Relaxed structures: Fm-3m TiN(100) on I4/mcm Hf2Si(211)

10 cells of TiN(100) on 2 of Hf2Si(211), with [001] along [01-1]; the film is strained by −1.0% and −2.3% in the plane and +0.8% along its normal. The learned potential PET-MAD placed the film on the substrate, for up to three pairs of terminations. DFT then relaxed up to 6 Å on each side of the interface, with the rest of the substrate held and the rest of the film rigid, and the same atoms of each slab alone.

The interface (40 Hf, 60 N, 20 Si and 60 Ti atoms), relaxed in r2SCAN+rVV10:
180
Lattice="-1.5258 8.1858 0 -10.5867 0 0 0 0 38.4" pbc="T T F"
Si -8.89 7.603 7.165
Si -3.596 7.603 7.165
Hf -10.139 3.167 7.533
Hf -4.846 3.167 7.533
Hf -7.586 5.221 7.801
Hf -2.293 5.221 7.801
Hf -11.593 8.109 7.886
Hf -6.3 8.109 7.886
Hf -7.553 1.966 8.236
Hf -2.26 1.966 8.236
Si -10.207 5.788 8.35
Si -4.914 5.788 8.35
Si -6.202 3.881 9.742
Si -0.908 3.881 9.742
Hf -8.836 7.619 9.968
Hf -3.542 7.619 9.968
Hf -10.091 1.545 10.273
Hf -4.798 1.545 10.273
Hf -8.85 4.382 10.406
Hf -3.557 4.382 10.406
Hf -11.596 6.471 10.723
Hf -6.302 6.471 10.723
Si -7.444 2.035 11.007
Si -2.151 2.035 11.007
Si -8.703 0.177 12.266
Si -3.41 0.177 12.266
Hf -6.063 3.922 12.505
Hf -0.77 3.922 12.505
Hf -8.838 6.015 12.824
Hf -3.545 6.015 12.824
Hf -6.056 0.665 12.98
Hf -0.763 0.665 12.98
Hf -8.831 2.759 13.3
Hf -3.537 2.759 13.3
Si -11.485 6.504 13.538
Si -6.191 6.504 13.538
Si -2.183 4.648 14.789
Si -7.486 4.632 14.872
Hf -8.624 0.232 15.05
Hf -3.314 0.208 15.037
Hf -6.092 2.312 15.397
Hf -0.77 2.327 15.396
Hf -4.841 5.137 15.529
Hf -10.137 5.143 15.571
Hf -7.603 7.245 15.669
Hf -2.313 7.252 15.743
Si -3.427 2.785 16.046
Si -8.713 2.812 16.166
Si -4.688 0.928 17.34
Si -10.009 0.887 17.421
Hf -2.218 4.743 17.52
Hf -7.405 4.671 17.866
Hf -4.92 6.817 18.021
Hf -10.095 6.71 18.113
Si -7.539 7.27 18.139
Hf -7.337 1.414 18.173
Hf -2.109 1.533 18.19
Hf -4.804 3.452 18.289
Hf -10.308 3.485 18.356
Si -2.251 7.29 18.364
Ti -4.4 1.112 20.345
N -8.852 2.405 20.411
N -6.465 0.827 20.508
N -2.303 1.536 20.451
N -4.745 3.217 20.475
Ti -2.626 3.614 20.508
N -11.173 3.989 20.525
N -7.187 4.867 20.499
N -9.636 6.52 20.509
Ti -7.565 6.89 20.508
N -5.459 7.257 20.456
Ti -6.821 2.871 20.618
Ti -5.107 5.263 20.615
N -3.043 5.601 20.65
Ti -11.673 6.058 20.579
Ti -3.436 7.665 20.625
Ti -8.505 0.337 20.667
Ti -10.847 1.901 20.685
Ti -9.169 4.536 20.659
N -12 8.123 20.711
N -4.365 1.157 22.593
Ti -4.734 3.188 22.617
N -8.442 0.349 22.695
Ti -6.391 0.771 22.657
Ti -2.347 1.558 22.662
N -10.875 1.974 22.704
Ti -8.826 2.403 22.719
N -6.78 2.81 22.672
N -2.701 3.595 22.654
Ti -11.237 4.015 22.669
N -9.205 4.451 22.694
Ti -7.156 4.867 22.714
N -5.119 5.249 22.669
Ti -3.077 5.632 22.708
N -11.623 6.056 22.701
Ti -9.59 6.493 22.71
N -7.549 6.912 22.661
Ti -5.514 7.309 22.656
N -3.478 7.693 22.703
Ti -12.028 8.098 22.757
Ti -8.43 0.346 24.797
N -6.401 0.756 24.818
Ti -4.368 1.153 24.811
N -2.328 1.568 24.814
Ti -10.875 1.973 24.795
N -8.826 2.393 24.842
Ti -6.782 2.804 24.776
N -4.744 3.203 24.806
Ti -2.705 3.604 24.809
N -11.252 4.022 24.826
Ti -9.208 4.436 24.788
N -7.167 4.851 24.835
Ti -5.13 5.258 24.789
N -3.088 5.655 24.849
Ti -11.634 6.075 24.818
N -9.589 6.484 24.838
Ti -7.542 6.898 24.794
N -5.511 7.304 24.813
Ti -3.478 7.707 24.805
N -12.013 8.114 24.861
N -8.446 0.34 26.932
N -4.363 1.159 26.932
N -10.868 1.978 26.932
N -6.786 2.796 26.932
N -2.704 3.615 26.932
N -9.209 4.433 26.932
N -5.126 5.252 26.932
N -11.631 6.07 26.932
N -7.549 6.889 26.932
N -3.467 7.707 26.932
Ti -6.405 0.751 26.965
Ti -2.323 1.57 26.965
Ti -8.828 2.388 26.965
Ti -4.746 3.207 26.965
Ti -11.25 4.026 26.965
Ti -7.168 4.844 26.965
Ti -3.086 5.663 26.965
Ti -9.591 6.481 26.965
Ti -5.509 7.3 26.965
Ti -12.013 8.118 26.965
Ti -8.449 0.339 29.052
N -6.406 0.748 29.074
Ti -4.367 1.158 29.052
N -2.324 1.567 29.074
Ti -10.871 1.976 29.052
N -8.829 2.385 29.074
Ti -6.789 2.795 29.052
N -4.746 3.204 29.074
Ti -2.707 3.614 29.052
N -11.251 4.022 29.074
Ti -9.212 4.432 29.052
N -7.169 4.841 29.074
Ti -5.13 5.251 29.052
N -3.087 5.66 29.074
Ti -11.634 6.069 29.052
N -9.591 6.478 29.074
Ti -7.552 6.888 29.052
N -5.509 7.297 29.074
Ti -3.47 7.706 29.052
N -12.014 8.115 29.074
Ti -6.406 0.748 31.072
Ti -2.324 1.567 31.072
Ti -8.829 2.386 31.072
Ti -4.747 3.204 31.072
Ti -11.251 4.023 31.072
Ti -7.169 4.841 31.072
Ti -3.087 5.66 31.072
Ti -9.591 6.479 31.072
Ti -5.509 7.297 31.072
Ti -12.014 8.116 31.072
N -8.447 0.341 31.273
N -4.365 1.16 31.273
N -10.87 1.978 31.273
N -6.787 2.797 31.273
N -2.705 3.615 31.273
N -9.21 4.434 31.273
N -5.128 5.253 31.273
N -11.632 6.071 31.273
N -7.55 6.89 31.273
N -3.468 7.708 31.273

The strained slab of Fm-3m TiN(100) alone (60 N and 60 Ti atoms), relaxed in r2SCAN+rVV10:
120
Lattice="-1.5258 8.1858 0 -10.5867 0 0 0 0 24" pbc="T T F"
N -6.437 0.768 6.627
N -2.355 1.586 6.627
N -8.859 2.405 6.627
N -4.777 3.223 6.627
N -11.282 4.042 6.627
N -7.2 4.861 6.627
N -3.118 5.679 6.627
N -9.622 6.498 6.627
N -5.54 7.316 6.627
N -12.045 8.135 6.627
Ti -8.478 0.358 6.81
Ti -4.396 1.177 6.81
Ti -10.901 1.995 6.81
Ti -6.818 2.814 6.81
Ti -2.736 3.632 6.81
Ti -9.241 4.451 6.81
Ti -5.159 5.27 6.81
Ti -11.663 6.088 6.81
Ti -7.581 6.907 6.81
Ti -3.499 7.725 6.81
N -8.478 0.358 8.797
Ti -6.437 0.768 8.844
N -4.396 1.177 8.797
Ti -2.355 1.586 8.844
N -10.9 1.995 8.797
Ti -8.859 2.405 8.844
N -6.818 2.814 8.797
Ti -4.777 3.223 8.844
N -2.736 3.633 8.797
Ti -11.282 4.042 8.844
N -9.241 4.451 8.797
Ti -7.199 4.861 8.844
N -5.159 5.27 8.797
Ti -3.118 5.679 8.844
N -11.663 6.088 8.797
Ti -9.622 6.498 8.844
N -7.581 6.907 8.797
Ti -5.54 7.316 8.844
N -3.499 7.726 8.797
Ti -12.045 8.135 8.844
Ti -8.477 0.358 10.895
Ti -4.395 1.177 10.895
Ti -10.9 1.995 10.895
Ti -6.818 2.814 10.895
Ti -2.736 3.632 10.895
Ti -9.24 4.451 10.895
Ti -5.158 5.27 10.895
Ti -11.663 6.088 10.895
Ti -7.58 6.907 10.895
Ti -3.499 7.725 10.895
N -6.436 0.767 10.968
N -2.354 1.586 10.968
N -8.859 2.404 10.968
N -4.777 3.223 10.968
N -11.281 4.042 10.968
N -7.199 4.86 10.968
N -3.117 5.679 10.968
N -9.622 6.497 10.968
N -5.54 7.316 10.968
N -12.044 8.135 10.968
N -8.477 0.358 13.05
N -4.395 1.176 13.05
N -10.899 1.995 13.05
N -6.817 2.813 13.05
N -2.735 3.632 13.05
N -9.24 4.451 13.05
N -5.158 5.269 13.05
N -11.662 6.088 13.05
N -7.58 6.906 13.05
N -3.498 7.725 13.05
Ti -6.437 0.769 13.083
Ti -2.355 1.587 13.083
Ti -8.859 2.406 13.083
Ti -4.777 3.224 13.083
Ti -11.282 4.043 13.083
Ti -7.2 4.862 13.083
Ti -3.118 5.68 13.083
Ti -9.622 6.499 13.083
Ti -5.54 7.317 13.083
Ti -12.045 8.136 13.083
Ti -8.48 0.357 15.17
N -6.437 0.766 15.192
Ti -4.398 1.175 15.17
N -2.355 1.584 15.192
Ti -10.902 1.994 15.17
N -8.86 2.403 15.192
Ti -6.82 2.812 15.17
N -4.778 3.221 15.192
Ti -2.738 3.631 15.17
N -11.282 4.04 15.192
Ti -9.243 4.45 15.17
N -7.2 4.858 15.192
Ti -5.161 5.268 15.17
N -3.118 5.677 15.192
Ti -11.665 6.087 15.17
N -9.623 6.496 15.192
Ti -7.583 6.905 15.17
N -5.541 7.314 15.192
Ti -3.501 7.724 15.17
N -12.045 8.133 15.192
Ti -6.437 0.766 17.189
Ti -2.355 1.585 17.189
Ti -8.86 2.403 17.189
Ti -4.778 3.222 17.189
Ti -11.282 4.04 17.189
Ti -7.2 4.859 17.189
Ti -3.118 5.677 17.189
Ti -9.623 6.496 17.189
Ti -5.541 7.315 17.189
Ti -12.045 8.133 17.189
N -8.478 0.358 17.39
N -4.396 1.177 17.39
N -10.901 1.996 17.39
N -6.819 2.814 17.39
N -2.737 3.633 17.39
N -9.241 4.451 17.39
N -5.159 5.27 17.39
N -11.664 6.088 17.39
N -7.582 6.907 17.39
N -3.499 7.726 17.39
